Relaxed structures from a DFT study of Mg on Pt's site at the coherent twin boundary on (111) in Pt (Fm-3m)

They can include metastable forms and reference structures, such as a clean host or a free molecule. Learned potentials proposed many of the starting structures, and made any amorphous part.

A guest at one site (MgPt191), relaxed in r2SCAN:
192
Lattice="8.3613 -4.8274 0 0 9.6548 0 0 0 36.4897" pbc="T T T"
Pt 5.574 -3.218 2.236
Pt 1.396 -0.803 2.245
Pt 4.178 -0.803 2.245
Pt 6.961 -0.801 2.23
Pt 0.003 1.611 2.245
Pt 5.572 1.611 2.245
Pt 1.393 4.02 2.245
Pt 4.181 4.02 2.245
Pt 6.975 4.027 2.23
Pt 0 6.437 2.236
Pt 2.787 6.428 2.23
Pt 2.787 1.609 2.262
Pt 6.969 -4.022 4.514
Pt 5.573 -1.609 4.514
Pt 8.353 -1.604 4.504
Pt 1.395 0.805 4.542
Pt 4.179 0.805 4.542
Pt 6.967 0.806 4.514
Pt 2.787 3.217 4.542
Pt 5.583 3.223 4.504
Pt 1.393 5.631 4.514
Pt 4.181 5.631 4.514
Pt 0.001 8.046 4.514
Pt 2.787 8.036 4.504
Pt 4.183 -2.399 6.786
Pt 6.98 -2.423 6.786
Pt 2.787 0.014 6.822
Pt 5.585 -0.007 6.792
Pt 1.405 2.407 6.822
Pt 4.169 2.407 6.822
Pt 6.956 2.404 6.786
Pt 0.014 4.822 6.786
Pt 2.787 4.84 6.792
Pt 5.56 4.822 6.786
Pt 8.35 4.821 6.792
Pt 1.391 7.256 6.786
Pt 5.574 -3.218 9.085
Pt 1.398 -0.785 9.085
Pt 4.176 -0.785 9.085
Pt 6.976 -0.809 9.085
Pt 0.02 1.603 9.085
Mg 2.787 1.609 9.085
Pt 5.555 1.603 9.085
Pt 1.409 4.009 9.085
Pt 4.166 4.009 9.085
Pt 6.96 4.018 9.085
Pt 0 6.437 9.085
Pt 2.787 6.446 9.085
Pt 2.787 0.014 11.349
Pt 1.405 2.407 11.349
Pt 4.169 2.407 11.349
Pt 4.183 -2.399 11.384
Pt 6.98 -2.423 11.384
Pt 5.585 -0.007 11.379
Pt 6.956 2.404 11.384
Pt 0.014 4.822 11.384
Pt 2.787 4.84 11.379
Pt 5.56 4.822 11.384
Pt 8.35 4.821 11.379
Pt 1.391 7.256 11.384
Pt 1.395 0.805 13.629
Pt 4.179 0.805 13.629
Pt 2.787 3.217 13.629
Pt 6.969 -4.022 13.657
Pt 5.573 -1.609 13.657
Pt 8.353 -1.604 13.667
Pt 6.967 0.806 13.657
Pt 5.583 3.223 13.667
Pt 1.393 5.631 13.657
Pt 4.181 5.631 13.657
Pt 0.001 8.046 13.657
Pt 2.787 8.036 13.667
Pt 5.574 -3.218 15.934
Pt 1.396 -0.803 15.926
Pt 4.178 -0.803 15.926
Pt 6.961 -0.801 15.94
Pt 0.003 1.611 15.926
Pt 2.787 1.609 15.909
Pt 5.572 1.611 15.926
Pt 1.393 4.02 15.926
Pt 4.181 4.02 15.926
Pt 6.975 4.027 15.94
Pt 0 6.437 15.934
Pt 2.787 6.428 15.94
Pt 4.181 -2.412 18.21
Pt 6.969 -2.415 18.21
Pt 0 0 18.205
Pt 2.787 0.001 18.199
Pt 5.574 0 18.205
Pt 1.395 2.413 18.199
Pt 4.18 2.413 18.199
Pt 6.967 2.413 18.21
Pt 0.001 4.827 18.21
Pt 2.787 4.827 18.205
Pt 5.573 4.827 18.21
Pt 1.393 7.242 18.21
Pt 6.967 -4.024 20.485
Pt 2.787 -1.608 20.483
Pt 5.575 -1.609 20.485
Pt 1.393 0.804 20.476
Pt 4.181 0.804 20.476
Pt 6.968 0.804 20.485
Pt 0.001 3.218 20.483
Pt 2.787 3.219 20.476
Pt 5.573 3.218 20.483
Pt 1.394 5.633 20.485
Pt 4.18 5.633 20.485
Pt -0.001 8.046 20.485
Pt 5.574 -3.218 22.761
Pt 1.393 -0.803 22.756
Pt 4.181 -0.803 22.756
Pt 6.969 -0.805 22.759
Pt 0.001 1.608 22.756
Pt 2.787 1.609 22.751
Pt 5.573 1.608 22.756
Pt 1.395 4.022 22.756
Pt 4.179 4.022 22.756
Pt 6.967 4.022 22.759
Pt 0 6.437 22.761
Pt 2.787 6.438 22.759
Pt 4.181 -2.413 25.029
Pt 6.968 -2.414 25.029
Pt 0 0 25.028
Pt 2.787 0.001 25.027
Pt 5.574 0 25.028
Pt 1.394 2.413 25.027
Pt 4.18 2.413 25.027
Pt 6.967 2.413 25.029
Pt 0.001 4.827 25.029
Pt 2.787 4.827 25.028
Pt 5.573 4.827 25.029
Pt 1.393 7.242 25.029
Pt 6.968 -4.023 27.33
Pt 2.787 -1.609 27.33
Pt 5.574 -1.609 27.33
Pt 1.394 0.805 27.33
Pt 4.181 0.805 27.33
Pt 6.967 0.805 27.33
Pt 0 3.218 27.33
Pt 2.787 3.218 27.33
Pt 5.574 3.218 27.33
Pt 1.393 5.632 27.33
Pt 4.181 5.632 27.33
Pt 0 8.046 27.33
Pt 4.181 -2.413 29.631
Pt 6.968 -2.414 29.631
Pt 0 0 29.632
Pt 2.787 0.001 29.634
Pt 5.574 0 29.632
Pt 1.394 2.413 29.634
Pt 4.18 2.413 29.634
Pt 6.967 2.413 29.631
Pt 0.001 4.827 29.631
Pt 2.787 4.827 29.632
Pt 5.573 4.827 29.631
Pt 1.393 7.242 29.631
Pt 5.574 -3.218 31.9
Pt 1.393 -0.803 31.905
Pt 4.181 -0.803 31.905
Pt 6.969 -0.805 31.901
Pt 0.001 1.608 31.905
Pt 2.787 1.609 31.909
Pt 5.573 1.608 31.905
Pt 1.395 4.022 31.905
Pt 4.179 4.022 31.905
Pt 6.967 4.022 31.901
Pt 0 6.437 31.9
Pt 2.787 6.438 31.901
Pt 6.967 -4.024 34.175
Pt 2.787 -1.608 34.177
Pt 5.575 -1.609 34.175
Pt 1.393 0.804 34.185
Pt 4.181 0.804 34.185
Pt 6.968 0.804 34.175
Pt 0.001 3.218 34.177
Pt 2.787 3.219 34.185
Pt 5.573 3.218 34.177
Pt 1.394 5.633 34.175
Pt 4.18 5.633 34.175
Pt -0.001 8.046 34.175
Pt 4.181 -2.412 36.45
Pt 6.969 -2.415 36.45
Pt 0 0 36.455
Pt 2.787 0.001 36.462
Pt 5.574 0 36.455
Pt 1.395 2.413 36.462
Pt 4.18 2.413 36.462
Pt 6.967 2.413 36.45
Pt 0.001 4.827 36.45
Pt 2.787 4.827 36.455
Pt 5.573 4.827 36.45
Pt 1.393 7.242 36.45

A guest at one site (MgPt191), relaxed in r2SCAN:
192
Lattice="8.3613 -4.8274 0 0 9.6548 0 0 0 36.4897" pbc="T T T"
Pt 5.565 -3.213 2.231
Pt 4.18 -0.804 2.24
Pt 6.967 -0.805 2.24
Pt 2.796 1.614 2.231
Pt 5.575 1.609 2.24
Pt 1.394 4.022 2.24
Pt 4.181 4.024 2.24
Pt 0 6.426 2.231
Pt 2.786 6.436 2.24
Pt 1.393 -0.804 2.267
Pt 0 1.608 2.267
Pt 6.969 4.023 2.267
Pt 6.984 -4.033 4.549
Pt 2.799 -1.616 4.521
Pt 5.593 -1.618 4.516
Pt 1.377 0.795 4.549
Pt 4.164 0.792 4.516
Pt 6.966 0.825 4.516
Pt 0 3.232 4.521
Pt 2.768 3.21 4.516
Pt 5.562 3.211 4.521
Pt 4.197 5.62 4.516
Pt 1.396 5.653 4.516
Pt 0 8.065 4.549
Pt 4.187 -2.417 6.778
Pt 6.982 -2.432 6.786
Mg 0 0 6.829
Pt 2.764 -0.003 6.786
Pt 5.574 0 6.774
Pt 1.379 2.395 6.786
Pt 4.175 2.41 6.778
Pt 6.977 2.435 6.786
Pt 0 4.834 6.778
Pt 2.787 4.827 6.774
Pt 5.597 4.824 6.786
Pt 1.385 7.263 6.786
Pt 5.571 -3.216 9.079
Pt 1.402 -0.809 9.072
Pt 4.176 -0.797 9.073
Pt 6.963 -0.812 9.073
Pt 0 1.619 9.072
Pt 2.791 1.611 9.079
Pt 5.583 1.609 9.073
Pt 1.398 4.015 9.073
Pt 4.185 4.031 9.073
Pt 6.959 4.018 9.072
Pt 0 6.432 9.079
Pt 2.778 6.436 9.073
Pt 4.172 -2.409 11.377
Pt 6.962 -2.418 11.386
Pt 0 0 11.368
Pt 2.787 0.007 11.386
Pt 5.574 0 11.38
Pt 1.4 2.41 11.386
Pt 4.189 2.419 11.377
Pt 6.974 2.41 11.386
Pt 0 4.818 11.377
Pt 2.787 4.827 11.38
Pt 5.575 4.835 11.386
Pt 1.387 7.238 11.386
Pt 6.968 -4.023 13.653
Pt 2.786 -1.608 13.653
Pt 5.57 -1.608 13.656
Pt 1.393 0.804 13.653
Pt 4.183 0.808 13.656
Pt 6.969 0.801 13.656
Pt 0 3.217 13.653
Pt 2.791 3.219 13.656
Pt 5.576 3.219 13.653
Pt 1.392 5.628 13.656
Pt 4.178 5.635 13.656
Pt 0 8.046 13.653
Pt 5.574 -3.218 15.931
Pt 1.393 -0.804 15.927
Pt 4.18 -0.804 15.93
Pt 6.968 -0.805 15.93
Pt 0 1.609 15.927
Pt 2.788 1.609 15.931
Pt 5.575 1.61 15.93
Pt 1.393 4.022 15.93
Pt 4.181 4.023 15.93
Pt 6.968 4.023 15.927
Pt 0 6.436 15.931
Pt 2.787 6.437 15.93
Pt 4.181 -2.414 18.207
Pt 6.968 -2.414 18.205
Pt 0 0 18.204
Pt 2.787 0 18.205
Pt 5.574 0 18.207
Pt 1.393 2.414 18.205
Pt 4.18 2.414 18.207
Pt 6.967 2.414 18.205
Pt 0 4.828 18.207
Pt 2.787 4.827 18.207
Pt 5.574 4.827 18.205
Pt 1.394 7.241 18.205
Pt 6.968 -4.023 20.481
Pt 2.787 -1.609 20.482
Pt 5.575 -1.609 20.483
Pt 1.393 0.804 20.481
Pt 4.18 0.804 20.483
Pt 6.968 0.805 20.483
Pt 0 3.218 20.482
Pt 2.787 3.218 20.483
Pt 5.574 3.218 20.482
Pt 1.394 5.632 20.483
Pt 4.181 5.632 20.483
Pt 0 8.046 20.481
Pt 5.574 -3.218 22.757
Pt 1.393 -0.805 22.757
Pt 4.18 -0.805 22.757
Pt 6.968 -0.805 22.757
Pt 0 1.609 22.757
Pt 2.787 1.609 22.757
Pt 5.574 1.609 22.757
Pt 1.393 4.023 22.757
Pt 4.181 4.023 22.757
Pt 6.968 4.023 22.757
Pt 0 6.437 22.757
Pt 2.787 6.437 22.757
Pt 4.181 -2.414 25.028
Pt 6.968 -2.414 25.029
Pt 0 0 25.03
Pt 2.787 0 25.029
Pt 5.574 0 25.028
Pt 1.393 2.413 25.029
Pt 4.181 2.414 25.028
Pt 6.968 2.414 25.029
Pt 0 4.827 25.028
Pt 2.787 4.827 25.028
Pt 5.575 4.827 25.029
Pt 1.393 7.242 25.029
Pt 6.967 -4.023 27.333
Pt 2.787 -1.609 27.331
Pt 5.574 -1.609 27.329
Pt 1.394 0.805 27.333
Pt 4.181 0.805 27.329
Pt 6.968 0.804 27.329
Pt 0 3.218 27.331
Pt 2.787 3.218 27.329
Pt 5.574 3.218 27.331
Pt 1.394 5.632 27.329
Pt 4.18 5.632 27.329
Pt 0 8.045 27.333
Pt 4.182 -2.415 29.63
Pt 6.969 -2.414 29.633
Pt 0 0 29.638
Pt 2.786 -0.001 29.633
Pt 5.574 0 29.629
Pt 1.392 2.413 29.633
Pt 4.179 2.413 29.63
Pt 6.967 2.415 29.633
Pt 0 4.829 29.63
Pt 2.787 4.827 29.629
Pt 5.575 4.826 29.633
Pt 1.394 7.242 29.633
Pt 5.575 -3.219 31.903
Pt 1.394 -0.805 31.91
Pt 4.181 -0.805 31.901
Pt 6.968 -0.804 31.901
Pt 0 1.61 31.91
Pt 2.786 1.609 31.903
Pt 5.574 1.609 31.901
Pt 1.393 4.023 31.901
Pt 4.18 4.022 31.901
Pt 6.967 4.023 31.91
Pt 0 6.438 31.903
Pt 2.788 6.437 31.901
Pt 6.969 -4.024 34.185
Pt 2.788 -1.609 34.179
Pt 5.576 -1.609 34.174
Pt 1.392 0.804 34.185
Pt 4.18 0.803 34.174
Pt 6.967 0.806 34.174
Pt 0 3.219 34.179
Pt 2.786 3.218 34.174
Pt 5.574 3.218 34.179
Pt 1.394 5.633 34.174
Pt 4.181 5.631 34.174
Pt 0 8.047 34.185
Pt 4.174 -2.41 36.445
Pt 4.187 2.417 36.445
Pt 0 4.82 36.445
Pt 6.968 -2.417 36.458
Pt 0 0 36.476
Pt 2.784 0.002 36.458
Pt 5.574 0 36.451
Pt 1.393 2.41 36.458
Pt 6.971 2.415 36.458
Pt 2.787 4.827 36.451
Pt 5.577 4.829 36.458
Pt 1.391 7.243 36.458

A guest at one site (MgPt191), relaxed in r2SCAN:
192
Lattice="8.3613 -4.8274 0 0 9.6548 0 0 0 36.4897" pbc="T T T"
Pt 4.191 -0.81 2.246
Pt 6.983 -0.811 2.245
Pt 5.561 1.599 2.245
Pt 8.359 1.626 2.245
Pt 1.394 4.035 2.246
Pt 4.165 4.016 2.245
Pt 6.958 4.017 2.246
Pt 5.588 6.426 2.245
Pt 2.789 6.453 2.245
Pt 1.394 -0.79 2.265
Pt 0.013 1.602 2.265
Pt 2.774 1.602 2.265
Pt 6.992 -4.023 4.513
Pt 2.775 -1.589 4.513
Pt 5.574 -1.609 4.514
Mg 1.394 0.805 4.515
Pt 4.157 0.805 4.513
Pt 6.968 0.805 4.514
Pt 0.012 3.197 4.513
Pt 2.775 3.197 4.513
Pt 5.575 3.219 4.514
Pt 1.394 5.631 4.514
Pt 4.181 5.632 4.514
Pt 0.012 8.066 4.513
Pt 6.957 -2.408 6.778
Pt 0.014 0.008 6.758
Pt 2.773 0.008 6.758
Pt 5.56 0.011 6.779
Pt 8.359 -0.017 6.779
Pt 1.394 2.398 6.758
Pt 4.191 2.42 6.778
Pt 6.984 2.42 6.779
Pt 2.79 4.81 6.779
Pt 5.588 4.838 6.779
Pt 1.394 7.229 6.778
Pt 4.164 7.248 6.779
Pt 1.394 -0.8 9.06
Pt 4.206 -0.819 9.097
Pt 6.98 -0.806 9.085
Pt 0.004 1.607 9.06
Pt 2.783 1.607 9.06
Pt 5.567 1.599 9.085
Pt 8.356 1.621 9.085
Pt 4.168 4.021 9.085
Pt 6.942 4.008 9.097
Pt 1.394 4.053 9.097
Pt 2.792 6.448 9.085
Pt 5.582 6.426 9.085
Pt 4.184 -2.416 11.392
Pt 6.973 -2.417 11.382
Pt 0 0 11.372
Pt 2.787 0 11.372
Pt 5.578 -0.002 11.392
Pt 1.394 2.413 11.372
Pt 4.176 2.411 11.382
Pt 6.964 2.412 11.392
Pt 0 4.831 11.392
Pt 2.787 4.831 11.392
Pt 5.571 4.825 11.392
Pt 1.394 7.247 11.382
Pt 1.394 0.805 13.646
Pt 6.97 -4.024 13.654
Pt 2.787 -1.607 13.654
Pt 5.577 -1.61 13.661
Pt 4.179 0.804 13.654
Pt 6.968 0.805 13.66
Pt 0.002 3.217 13.654
Pt 2.785 3.217 13.654
Pt 5.572 3.217 13.661
Pt 1.394 5.635 13.661
Pt 4.181 5.632 13.66
Pt 0 8.048 13.654
Pt 5.575 -3.218 15.932
Pt 1.394 -0.804 15.928
Pt 4.18 -0.804 15.931
Pt 6.968 -0.805 15.932
Pt 0.001 1.609 15.928
Pt 2.786 1.609 15.928
Pt 5.574 1.609 15.932
Pt 1.394 4.022 15.931
Pt 4.18 4.023 15.932
Pt 6.969 4.023 15.931
Pt 0 6.437 15.932
Pt 2.787 6.437 15.932
Pt 4.181 -2.414 18.207
Pt 6.968 -2.414 18.207
Pt 0 0 18.205
Pt 2.787 0 18.205
Pt 5.574 0 18.207
Pt 1.394 2.413 18.205
Pt 4.18 2.413 18.207
Pt 6.968 2.414 18.207
Pt 0 4.827 18.207
Pt 2.787 4.827 18.207
Pt 5.574 4.827 18.207
Pt 1.394 7.242 18.207
Pt 6.968 -4.023 20.483
Pt 2.787 -1.609 20.483
Pt 5.575 -1.609 20.483
Pt 1.394 0.805 20.482
Pt 4.18 0.804 20.483
Pt 6.968 0.805 20.483
Pt 0 3.218 20.483
Pt 2.787 3.218 20.483
Pt 5.574 3.218 20.483
Pt 1.394 5.632 20.483
Pt 4.181 5.632 20.483
Pt 0 8.046 20.483
Pt 5.575 -3.218 22.758
Pt 1.394 -0.804 22.758
Pt 4.181 -0.805 22.758
Pt 6.968 -0.805 22.758
Pt 0 1.609 22.758
Pt 2.787 1.609 22.758
Pt 5.574 1.609 22.758
Pt 1.394 4.023 22.758
Pt 4.18 4.023 22.758
Pt 6.968 4.023 22.758
Pt 0 6.437 22.758
Pt 2.787 6.437 22.758
Pt 4.18 -2.413 25.028
Pt 6.968 -2.414 25.029
Pt 0 0 25.03
Pt 2.787 0 25.03
Pt 5.574 0 25.028
Pt 1.394 2.413 25.03
Pt 4.18 2.413 25.029
Pt 6.968 2.414 25.028
Pt 0 4.827 25.028
Pt 2.787 4.827 25.028
Pt 5.575 4.827 25.028
Pt 1.394 7.242 25.029
Pt 6.968 -4.023 27.332
Pt 2.787 -1.609 27.332
Pt 5.575 -1.61 27.329
Pt 1.394 0.805 27.335
Pt 4.18 0.804 27.332
Pt 6.968 0.805 27.328
Pt 0.001 3.218 27.332
Pt 2.786 3.218 27.332
Pt 5.573 3.218 27.329
Pt 1.394 5.633 27.329
Pt 4.181 5.632 27.328
Pt 0 8.046 27.332
Pt 4.181 -2.414 29.63
Pt 6.968 -2.414 29.632
Pt 0 0 29.638
Pt 2.787 0 29.638
Pt 5.574 0 29.63
Pt 1.394 2.414 29.638
Pt 4.18 2.413 29.632
Pt 6.967 2.414 29.63
Pt 0 4.828 29.63
Pt 2.787 4.828 29.63
Pt 5.574 4.827 29.63
Pt 1.394 7.242 29.632
Pt 5.575 -3.219 31.9
Pt 1.394 -0.804 31.909
Pt 4.181 -0.805 31.905
Pt 6.969 -0.804 31.9
Pt 0.001 1.609 31.909
Pt 2.786 1.609 31.909
Pt 5.574 1.608 31.9
Pt 1.394 4.023 31.905
Pt 4.18 4.023 31.9
Pt 6.968 4.023 31.905
Pt -0.001 6.437 31.9
Pt 2.788 6.437 31.9
Pt 6.97 -4.021 34.181
Pt 2.784 -1.608 34.181
Pt 5.568 -1.605 34.169
Pt 1.394 0.805 34.196
Pt 4.178 0.806 34.181
Pt 6.968 0.805 34.176
Pt 0 3.215 34.181
Pt 2.787 3.215 34.181
Pt 5.581 3.222 34.169
Pt 1.394 5.624 34.169
Pt 4.181 5.632 34.176
Pt 0.003 8.047 34.181
Pt 6.956 -2.407 36.442
Pt 4.192 2.42 36.442
Pt 1.394 7.228 36.442
Pt 0.001 0 36.476
Pt 2.786 0 36.476
Pt 5.574 0.002 36.455
Pt 8.36 -0.001 36.455
Pt 1.394 2.413 36.476
Pt 6.969 2.413 36.455
Pt 2.788 4.826 36.455
Pt 5.575 4.829 36.455
Pt 4.179 7.241 36.455

A guest at one site (MgPt191), relaxed in r2SCAN:
192
Lattice="8.3613 -4.8274 0 0 9.6548 0 0 0 36.4897" pbc="T T T"
Pt 5.574 -3.218 2.239
Pt 1.406 -0.784 2.239
Pt 4.168 -0.784 2.239
Pt 6.967 -0.804 2.239
Pt 0.024 1.61 2.239
Mg 2.787 1.609 2.236
Pt 5.551 1.61 2.239
Pt 1.405 4.002 2.239
Pt 4.169 4.002 2.239
Pt 6.969 4.023 2.239
Pt 0 6.437 2.239
Pt 2.787 6.436 2.239
Pt 6.982 -4.012 4.508
Pt 5.558 -1.602 4.508
Pt 8.351 -1.603 4.506
Pt 1.407 0.813 4.486
Pt 4.167 0.813 4.486
Pt 6.953 0.815 4.508
Pt 2.787 3.202 4.486
Pt 5.585 3.224 4.506
Pt 1.391 5.614 4.508
Pt 4.183 5.614 4.508
Pt 2.787 8.033 4.506
Pt 0.017 8.053 4.508
Pt 4.181 -2.413 6.782
Pt 6.968 -2.414 6.782
Pt 2.787 0 6.762
Pt 5.584 -0.006 6.794
Pt 1.394 2.414 6.762
Pt 4.18 2.414 6.762
Pt 6.968 2.413 6.782
Pt 0.001 4.828 6.782
Pt 2.787 4.839 6.794
Pt 5.574 4.828 6.782
Pt 8.352 4.822 6.794
Pt 1.393 7.242 6.782
Pt 5.574 -3.218 9.085
Pt 1.391 -0.801 9.082
Pt 4.183 -0.801 9.082
Pt 6.978 -0.81 9.094
Pt 0.002 1.605 9.082
Pt 2.787 1.609 9.067
Pt 5.572 1.605 9.082
Pt 1.398 4.023 9.082
Pt 4.176 4.023 9.082
Pt 6.958 4.017 9.094
Pt 0 6.437 9.085
Pt 2.787 6.448 9.094
Pt 4.181 -2.412 11.388
Pt 6.969 -2.415 11.388
Pt 0 0 11.388
Pt 2.787 0.001 11.38
Pt 5.574 0 11.388
Pt 1.395 2.413 11.38
Pt 4.18 2.413 11.38
Pt 6.967 2.412 11.388
Pt 0.002 4.827 11.388
Pt 2.787 4.828 11.388
Pt 5.572 4.827 11.388
Pt 1.393 7.243 11.388
Pt 6.968 -4.022 13.658
Pt 2.787 -1.609 13.658
Pt 5.573 -1.609 13.658
Pt 1.395 0.805 13.655
Pt 4.18 0.805 13.655
Pt 6.967 0.805 13.658
Pt 0 3.218 13.658
Pt 2.787 3.217 13.655
Pt 5.574 3.218 13.658
Pt 1.393 5.631 13.658
Pt 4.181 5.631 13.658
Pt 0.001 8.046 13.658
Pt 5.574 -3.218 15.931
Pt 1.394 -0.804 15.931
Pt 4.18 -0.804 15.931
Pt 6.968 -0.804 15.932
Pt 0 1.609 15.931
Pt 2.787 1.609 15.93
Pt 5.574 1.609 15.931
Pt 1.394 4.023 15.931
Pt 4.181 4.023 15.931
Pt 6.968 4.023 15.932
Pt 0 6.437 15.931
Pt 2.787 6.436 15.932
Pt 4.181 -2.414 18.208
Pt 6.968 -2.414 18.208
Pt 0 0 18.207
Pt 2.787 0 18.207
Pt 5.574 0 18.207
Pt 1.394 2.414 18.207
Pt 4.181 2.414 18.207
Pt 6.968 2.414 18.208
Pt 0 4.827 18.208
Pt 2.787 4.827 18.207
Pt 5.574 4.827 18.208
Pt 1.393 7.241 18.208
Pt 6.968 -4.023 20.483
Pt 2.787 -1.609 20.484
Pt 5.574 -1.609 20.483
Pt 1.394 0.805 20.484
Pt 4.181 0.805 20.484
Pt 6.968 0.804 20.483
Pt 0 3.218 20.484
Pt 2.787 3.218 20.484
Pt 5.574 3.218 20.484
Pt 1.394 5.632 20.483
Pt 4.18 5.632 20.483
Pt 0 8.046 20.483
Pt 5.574 -3.218 22.757
Pt 1.394 -0.804 22.758
Pt 4.18 -0.804 22.758
Pt 6.968 -0.805 22.757
Pt 0 1.609 22.758
Pt 2.787 1.609 22.76
Pt 5.574 1.609 22.758
Pt 1.394 4.023 22.758
Pt 4.18 4.023 22.758
Pt 6.968 4.023 22.757
Pt 0 6.437 22.757
Pt 2.787 6.436 22.757
Pt 4.18 -2.414 25.028
Pt 6.968 -2.413 25.028
Pt 0.002 0.001 25.03
Pt 2.787 0.001 25.032
Pt 5.573 0.001 25.03
Pt 1.394 2.413 25.032
Pt 4.18 2.413 25.032
Pt 6.968 2.414 25.028
Pt 0 4.827 25.028
Pt 2.787 4.826 25.03
Pt 5.575 4.827 25.028
Pt 1.394 7.241 25.028
Pt 6.967 -4.023 27.328
Pt 2.787 -1.609 27.33
Pt 5.574 -1.609 27.328
Pt 1.393 0.804 27.337
Pt 4.181 0.804 27.337
Pt 6.968 0.804 27.328
Pt 0 3.218 27.33
Pt 2.787 3.219 27.337
Pt 5.574 3.218 27.33
Pt 1.393 5.632 27.328
Pt 4.181 5.632 27.328
Pt 0 8.045 27.328
Pt 4.181 -2.413 29.629
Pt 6.968 -2.415 29.629
Pt 0 0 29.633
Pt 2.787 0.001 29.637
Pt 5.574 0 29.633
Pt 1.394 2.413 29.637
Pt 4.18 2.413 29.637
Pt 6.967 2.413 29.629
Pt 0.001 4.827 29.629
Pt 2.787 4.827 29.633
Pt 5.573 4.827 29.629
Pt 1.393 7.242 29.629
Pt 5.574 -3.218 31.901
Pt 1.397 -0.803 31.906
Pt 4.178 -0.803 31.906
Pt 6.961 -0.8 31.894
Pt 0.003 1.611 31.906
Pt 2.787 1.609 31.921
Pt 5.572 1.611 31.906
Pt 1.393 4.02 31.906
Pt 4.181 4.02 31.906
Pt 6.975 4.027 31.894
Pt 0 6.437 31.901
Pt 2.787 6.428 31.894
Pt 6.969 -4.021 34.178
Pt 5.572 -1.609 34.178
Pt 8.35 -1.602 34.166
Pt 1.394 0.805 34.199
Pt 4.18 0.805 34.199
Pt 6.967 0.806 34.178
Pt 2.787 3.218 34.199
Pt 5.586 3.225 34.166
Pt 1.392 5.63 34.178
Pt 4.182 5.63 34.178
Pt 0.002 8.045 34.178
Pt 2.787 8.032 34.166
Pt 4.183 -2.397 36.459
Pt 6.981 -2.424 36.459
Pt 2.787 0.014 36.477
Pt 5.584 -0.006 36.459
Pt 1.406 2.407 36.477
Pt 4.168 2.407 36.477
Pt 6.955 2.404 36.459
Pt 0.015 4.821 36.459
Pt 2.787 4.839 36.459
Pt 5.559 4.821 36.459
Pt 8.351 4.822 36.459
Pt 1.391 7.258 36.459
